Relaxed structures: F-43m NbFeSb(110) on P42/mnm TiO2(110)

3 cells of NbFeSb(110) on 4 of TiO2(110), with [001] along [001]; the film is strained by +3.5% and +0.1% in the plane and −1.6% along its normal. The learned potential PET-MAD placed the film on the substrate, for up to three pairs of terminations. DFT then relaxed up to 6 Å on each side of the interface, with the rest of the substrate held and the rest of the film rigid, and the same atoms of each slab alone.

The interface (33 Fe, 33 Nb, 96 O, 33 Sb and 48 Ti atoms), relaxed in r2SCAN+rVV10:
243
Lattice="5.9148 0 0 0 12.9754 0 0 0 56" pbc="T T F"
O 0.01 6.484 7.431
O 2.968 6.484 7.431
O 0.01 12.972 7.431
O 2.968 12.972 7.431
Ti 1.497 0.003 8.493
Ti 4.454 0.003 8.493
Ti 1.497 6.491 8.493
Ti 4.454 6.491 8.493
O 1.484 2.026 8.559
O 4.441 2.026 8.559
O 1.485 4.46 8.565
O 4.442 4.46 8.565
O 1.484 8.514 8.559
O 4.441 8.514 8.559
O 1.485 10.948 8.565
O 4.442 10.948 8.565
Ti 0.004 3.245 8.886
Ti 2.961 3.245 8.886
Ti 0.004 9.732 8.886
Ti 2.961 9.732 8.886
O 0 0.003 9.969
O 2.958 0.003 9.969
O 0 6.491 9.969
O 2.958 6.491 9.969
O 0 3.242 10.684
O 2.957 3.242 10.684
O 0 9.73 10.684
O 2.957 9.73 10.684
Ti 0.012 -0.001 11.821
Ti 2.969 -0.001 11.821
Ti 0.012 6.487 11.821
Ti 2.969 6.487 11.821
O 1.478 1.298 11.93
O 4.436 1.298 11.93
O 1.478 5.187 11.93
O 4.435 5.187 11.93
O 1.478 7.786 11.93
O 4.436 7.786 11.93
O 1.478 11.675 11.93
O 4.435 11.675 11.93
Ti 1.478 3.243 12.042
Ti 4.436 3.243 12.042
Ti 1.478 9.731 12.042
Ti 4.436 9.731 12.042
O 0 3.244 13.218
O 2.957 3.244 13.218
O 0 9.732 13.218
O 2.957 9.732 13.218
O 0 0 13.922
O 2.957 0 13.922
O 0 6.488 13.922
O 2.957 6.488 13.922
Ti 1.479 0 15.192
Ti 4.436 0 15.192
O 1.479 1.974 15.192
O 4.436 1.974 15.192
Ti 0 3.244 15.192
Ti 2.957 3.244 15.192
O 1.479 4.514 15.192
O 4.436 4.514 15.192
Ti 1.479 6.488 15.192
Ti 4.436 6.488 15.192
O 1.479 8.462 15.192
O 4.436 8.462 15.192
Ti 0 9.732 15.192
Ti 2.957 9.732 15.192
O 1.479 11.001 15.192
O 4.436 11.001 15.192
O 0 0 16.462
O 2.957 0 16.462
O 0 6.488 16.462
O 2.957 6.488 16.462
O 0 3.244 17.166
O 2.957 3.244 17.166
O 0 9.732 17.166
O 2.957 9.732 17.166
Ti 0 0 18.435
Ti 2.957 0 18.435
O 1.479 1.27 18.435
O 4.436 1.27 18.435
Ti 1.479 3.244 18.435
Ti 4.436 3.244 18.435
O 1.479 5.218 18.435
O 4.436 5.218 18.435
Ti 0 6.488 18.435
Ti 2.957 6.488 18.435
O 1.479 7.758 18.435
O 4.436 7.758 18.435
Ti 1.479 9.732 18.435
Ti 4.436 9.732 18.435
O 1.479 11.705 18.435
O 4.436 11.705 18.435
O 0 3.244 19.705
O 2.957 3.244 19.705
O 0 9.732 19.705
O 2.957 9.732 19.705
O 0 0 20.409
O 2.957 0 20.409
O 0 6.488 20.409
O 2.957 6.488 20.409
Ti 2.936 3.218 21.649
Ti 1.485 6.493 21.625
Ti 4.429 6.489 21.619
O 1.485 1.974 21.658
O 4.422 1.985 21.704
Ti 0 3.249 21.678
O 1.474 4.538 21.697
O 4.436 4.527 21.735
O 1.473 8.45 21.671
O 4.444 8.455 21.683
Ti 0.004 9.719 21.693
Ti 2.952 9.742 21.652
O 1.494 10.996 21.71
O 4.422 10.993 21.716
Ti 1.401 12.971 21.703
Ti 4.477 12.97 21.655
O 5.901 0.006 22.901
O 2.975 0.002 23.017
O 5.896 6.521 22.968
O 2.974 6.561 22.964
O 0.075 3.162 23.657
O 2.867 3.186 23.667
O 0.03 9.713 23.68
O 2.945 9.662 23.703
Ti 4.437 3.241 24.676
Ti 0.045 6.389 24.78
Ti 2.977 6.495 24.816
Ti 4.469 9.755 24.834
Ti 2.901 12.963 24.795
O 4.404 5.194 24.857
O 1.529 5.199 24.953
O 1.461 7.728 24.972
O 1.527 1.249 25.138
Ti 1.536 3.231 25.14
Ti 1.563 9.682 25.108
O 1.522 11.697 25.11
O 4.385 1.271 25.325
O 4.384 11.698 25.349
O 4.494 7.561 25.436
Ti 0.012 0.023 25.579
O 3.12 3.255 26.222
O 5.725 3.447 26.175
O 5.791 9.649 26.226
O 3.097 9.722 26.267
Nb 4.521 2.285 27.499
Nb 4.519 10.872 27.565
Nb 4.715 6.731 27.701
Fe 0.089 0.128 27.809
Fe 0.131 4.527 27.775
Sb 1.744 6.639 27.766
Fe 0.183 8.791 27.919
Sb 1.436 2.191 28.173
Sb 1.486 11.103 28.164
Sb 4.616 0.154 29.838
Sb 4.592 4.477 29.785
Nb 1.652 4.557 29.842
Fe 3.179 2.326 29.869
Fe 3.185 6.641 29.87
Nb 1.669 8.736 29.878
Sb 4.605 8.811 29.878
Fe 3.204 10.958 29.897
Nb 1.744 0.153 30.073
Fe 0.241 0.159 31.944
Nb 4.633 2.331 31.915
Fe 0.208 4.493 31.905
Nb 4.644 6.631 31.913
Fe 0.224 8.789 31.939
Nb 4.637 10.968 31.934
Sb 1.662 2.37 31.956
Sb 1.673 6.637 31.95
Sb 1.664 10.922 31.965
Nb 1.69 0.155 33.992
Sb 4.628 0.157 33.991
Fe 3.187 2.318 33.991
Nb 1.69 4.48 33.992
Sb 4.628 4.482 33.991
Fe 3.187 6.643 33.991
Nb 1.69 8.805 33.992
Sb 4.628 8.807 33.991
Fe 3.187 10.968 33.991
Fe 0.23 0.155 36.047
Sb 1.67 2.319 36.047
Nb 4.647 2.318 36.048
Fe 0.23 4.481 36.047
Sb 1.67 6.644 36.047
Nb 4.647 6.643 36.048
Fe 0.23 8.806 36.047
Sb 1.67 10.969 36.047
Nb 4.647 10.968 36.048
Nb 1.69 0.155 38.104
Sb 4.628 0.157 38.104
Fe 3.187 2.318 38.103
Nb 1.69 4.48 38.104
Sb 4.628 4.482 38.104
Fe 3.187 6.643 38.103
Nb 1.69 8.805 38.104
Sb 4.628 8.807 38.104
Fe 3.187 10.968 38.103
Fe 0.23 0.155 40.159
Sb 1.67 2.319 40.16
Nb 4.647 2.318 40.16
Fe 0.23 4.481 40.159
Sb 1.67 6.644 40.16
Nb 4.647 6.643 40.16
Fe 0.23 8.806 40.159
Sb 1.67 10.969 40.16
Nb 4.647 10.968 40.16
Nb 1.69 0.155 42.217
Sb 4.628 0.157 42.216
Fe 3.187 2.318 42.216
Nb 1.69 4.48 42.217
Sb 4.628 4.482 42.216
Fe 3.187 6.643 42.216
Nb 1.69 8.805 42.217
Sb 4.628 8.807 42.216
Fe 3.187 10.968 42.216
Fe 0.238 0.154 44.242
Nb 4.657 2.32 44.245
Fe 0.238 4.479 44.242
Nb 4.657 6.645 44.245
Fe 0.238 8.805 44.242
Nb 4.657 10.97 44.245
Sb 1.681 2.319 44.3
Sb 1.681 6.644 44.3
Sb 1.681 10.969 44.3
Sb 4.62 0.157 46.275
Fe 3.249 2.319 46.341
Sb 4.62 4.482 46.275
Fe 3.249 6.644 46.341
Sb 4.62 8.808 46.275
Fe 3.249 10.969 46.341
Nb 1.676 0.157 46.407
Nb 1.676 4.482 46.407
Nb 1.676 8.807 46.407
Fe 0.229 0.155 48.21
Fe 0.229 4.48 48.21
Fe 0.229 8.805 48.21
Nb 4.683 2.321 48.253
Nb 4.683 6.646 48.253
Nb 4.683 10.971 48.253
Sb 1.745 2.318 48.563
Sb 1.745 6.643 48.563
Sb 1.745 10.968 48.563

The strained slab of F-43m NbFeSb(110) alone (33 Fe, 33 Nb and 33 Sb atoms), relaxed in r2SCAN+rVV10:
99
Lattice="5.9148 0 0 0 12.9754 0 0 0 34.56" pbc="T T F"
Sb 1.757 2.33 6.828
Sb 1.757 6.655 6.829
Sb 1.758 10.98 6.828
Fe 0.199 0.167 7.165
Nb 4.661 2.331 7.152
Fe 0.197 4.492 7.165
Nb 4.66 6.654 7.152
Fe 0.199 8.818 7.165
Nb 4.661 10.98 7.153
Nb 1.61 0.167 8.986
Fe 3.22 2.33 9.024
Nb 1.61 4.492 8.987
Fe 3.22 6.655 9.024
Nb 1.61 8.818 8.986
Fe 3.22 10.98 9.024
Sb 4.57 0.168 9.117
Sb 4.57 4.493 9.118
Sb 4.57 8.817 9.117
Fe 0.211 0.167 11.131
Sb 1.668 2.33 11.093
Nb 4.646 2.33 11.136
Fe 0.212 4.492 11.131
Sb 1.668 6.655 11.093
Nb 4.646 6.655 11.136
Fe 0.211 8.817 11.131
Sb 1.668 10.98 11.093
Nb 4.646 10.98 11.136
Nb 1.676 0.167 13.17
Sb 4.614 0.168 13.17
Fe 3.173 2.33 13.169
Nb 1.676 4.492 13.17
Sb 4.614 4.493 13.17
Fe 3.173 6.655 13.169
Nb 1.676 8.817 13.17
Sb 4.614 8.819 13.17
Fe 3.173 10.98 13.169
Fe 0.215 0.167 15.225
Sb 1.656 2.331 15.226
Nb 4.633 2.329 15.226
Fe 0.215 4.492 15.225
Sb 1.656 6.656 15.226
Nb 4.633 6.654 15.226
Fe 0.215 8.817 15.225
Sb 1.656 10.981 15.226
Nb 4.633 10.979 15.226
Nb 1.676 0.167 17.283
Sb 4.614 0.168 17.282
Fe 3.173 2.33 17.282
Nb 1.676 4.492 17.283
Sb 4.614 4.493 17.282
Fe 3.173 6.655 17.282
Nb 1.676 8.817 17.283
Sb 4.614 8.819 17.282
Fe 3.173 10.98 17.282
Fe 0.215 0.167 19.338
Sb 1.656 2.331 19.338
Nb 4.633 2.329 19.339
Fe 0.215 4.492 19.338
Sb 1.656 6.656 19.338
Nb 4.633 6.654 19.339
Fe 0.215 8.817 19.338
Sb 1.656 10.981 19.338
Nb 4.633 10.979 19.339
Nb 1.676 0.167 21.395
Sb 4.614 0.168 21.395
Fe 3.173 2.33 21.394
Nb 1.676 4.492 21.395
Sb 4.614 4.493 21.395
Fe 3.173 6.655 21.394
Nb 1.676 8.817 21.395
Sb 4.614 8.819 21.395
Fe 3.173 10.98 21.394
Fe 0.224 0.166 23.42
Nb 4.643 2.332 23.424
Fe 0.224 4.491 23.42
Nb 4.643 6.657 23.424
Fe 0.224 8.816 23.42
Nb 4.643 10.982 23.424
Sb 1.667 2.33 23.479
Sb 1.667 6.655 23.479
Sb 1.667 10.98 23.479
Sb 4.606 0.169 25.453
Fe 3.235 2.33 25.519
Sb 4.606 4.494 25.453
Fe 3.235 6.655 25.519
Sb 4.606 8.819 25.453
Fe 3.235 10.98 25.519
Nb 1.662 0.168 25.585
Nb 1.662 4.493 25.585
Nb 1.662 8.818 25.585
Fe 0.215 0.166 27.389
Nb 4.668 2.332 27.431
Fe 0.215 4.491 27.389
Nb 4.668 6.657 27.431
Fe 0.215 8.816 27.389
Nb 4.668 10.982 27.431
Sb 1.731 2.329 27.742
Sb 1.731 6.654 27.742
Sb 1.731 10.979 27.742
